Relaxed structures: In0.6875Al0.3125Sb/In0.625Al0.375Sb on In0.9375Al0.0625Sb(001)

Each layer is strained to the substrate's lattice, and an alloy is one quasirandom cell.

Bulk In0.625Al0.375Sb, strained in its (001) plane (In0.625Al0.375Sb), relaxed in r2SCAN+rVV10:
{"group": "Pm", "cell": {"a": 9.198, "b": 9.198, "c": 12.522, "beta": 90.0}, "sites": [["Al", "1a", 0.5033, 0, 0.5667], ["Al", "1b", 0.5029, 0.5, 0.5662], ["Al", "1b", 0.5031, 0.5, 0.0587], ["Al", "1b", 0.9966, 0.5, 0.5656], ["Al", "2c", 0.7467, 0.2531, 0.8089], ["In", "1a", 0.503, 0, 0.059], ["In", "1a", 0.9961, 0, 0.566], ["In", "1a", 0.997, 0, 0.0588], ["In", "1b", 0.9972, 0.5, 0.0585], ["In", "2c", 0.2533, 0.2535, 0.8092], ["In", "2c", 0.2538, 0.2535, 0.3157], ["In", "2c", 0.7465, 0.2536, 0.3167], ["Sb", "1a", 0.25, 0, 0.1874], ["Sb", "1a", 0.2599, 0, 0.6834], ["Sb", "1a", 0.7394, 0, 0.695], ["Sb", "1a", 0.7501, 0, 0.1915], ["Sb", "1b", 0.2497, 0.5, 0.6755], ["Sb", "1b", 0.2604, 0.5, 0.1793], ["Sb", "1b", 0.7397, 0.5, 0.1832], ["Sb", "1b", 0.7497, 0.5, 0.6873], ["Sb", "2c", 0.501, 0.25, 0.4517], ["Sb", "2c", 0.5096, 0.2601, 0.9356], ["Sb", "2c", 0.9907, 0.2499, 0.9277], ["Sb", "2c", 0.9994, 0.2604, 0.4435]]}

A superlattice of the two layers (13 Al, 35 In and 48 Sb atoms), relaxed in r2SCAN:
96
Lattice="9.1981 0 0 0 9.1981 0 0 0 37.7006" pbc="T T T"
In 0.013 0.003 0.819
Al 4.585 0.004 0.823
In 0.015 4.594 0.802
In 4.584 4.595 0.803
Sb 6.803 0.013 2.342
Sb 2.396 0.004 2.379
Sb 2.3 4.596 2.428
Sb 6.898 4.584 2.387
In 2.334 2.294 4.036
In 6.865 2.294 4.018
In 2.336 6.904 4.024
In 6.865 6.902 3.966
Sb 9.193 2.291 5.605
Sb 9.176 6.907 5.562
Sb 4.605 2.388 5.709
Sb 4.626 6.81 5.667
Al 4.62 4.617 7.216
In 9.174 4.617 7.206
In 4.622 9.181 7.204
In 9.171 9.18 7.201
Sb 2.391 4.688 8.719
Sb 6.804 4.601 8.803
Sb 2.297 9.109 8.773
Sb 6.897 0 8.859
In 2.329 2.305 10.262
Al 6.868 2.303 10.265
Al 2.33 6.894 10.259
Al 6.872 6.896 10.262
Sb 0.001 6.886 11.644
Sb 9.109 2.311 11.726
Sb 4.602 6.98 11.742
Sb 4.689 2.216 11.824
In 4.618 4.62 13.319
In 9.178 4.622 13.319
Al 4.618 9.177 13.314
In 9.181 9.175 13.312
Sb 2.396 9.195 14.826
Sb 2.3 4.599 14.899
Sb 6.898 4.618 14.949
Sb 6.802 9.175 14.874
In 2.334 2.283 16.491
In 6.865 2.282 16.512
In 2.335 6.912 16.494
In 6.865 6.913 16.556
Sb 0.009 2.273 18.078
Sb 0.019 6.924 18.094
Sb 4.59 2.37 18.181
Sb 4.58 6.827 18.199
In 0.014 0.004 19.736
In 4.585 0.004 19.74
In 0.013 4.594 19.68
Al 4.586 4.594 19.688
Sb 2.394 4.595 21.236
Sb 6.805 4.597 21.191
Sb 6.9 0.001 21.33
Sb 2.299 0.004 21.374
In 2.336 2.341 22.937
In 6.867 2.341 22.882
In 2.336 6.857 22.93
In 6.867 6.857 22.879
Sb 9.176 2.399 24.489
Sb 9.177 6.8 24.486
Sb 4.627 2.302 24.592
Sb 4.626 6.896 24.589
Al 4.638 0 26.018
In 9.155 0 26.007
Al 4.635 4.6 26.008
Al 9.158 4.6 26.002
Sb 2.297 4.6 27.348
Sb 2.391 0.001 27.461
Sb 6.896 4.6 27.511
Sb 6.801 0 27.62
In 2.332 2.341 29.021
Al 6.87 2.336 29.019
In 2.332 6.859 29.021
Al 6.87 6.863 29.019
Sb 9.11 2.316 30.491
Sb 9.11 6.884 30.49
Sb 4.692 2.409 30.591
Sb 4.692 6.79 30.59
In 4.635 0 32.09
In 9.161 0 32.09
Al 4.636 4.6 32.146
In 9.163 4.6 32.148
Sb 2.396 4.602 33.637
Sb 6.897 0 33.743
Sb 6.801 4.601 33.724
Sb 2.299 9.197 33.653
In 2.334 2.296 35.278
In 6.865 2.297 35.349
In 2.334 6.903 35.287
In 6.865 6.902 35.353
Sb 0.021 2.303 36.885
Sb 0.019 6.893 36.895
Sb 4.577 2.207 36.988
Sb 4.58 6.991 36.998
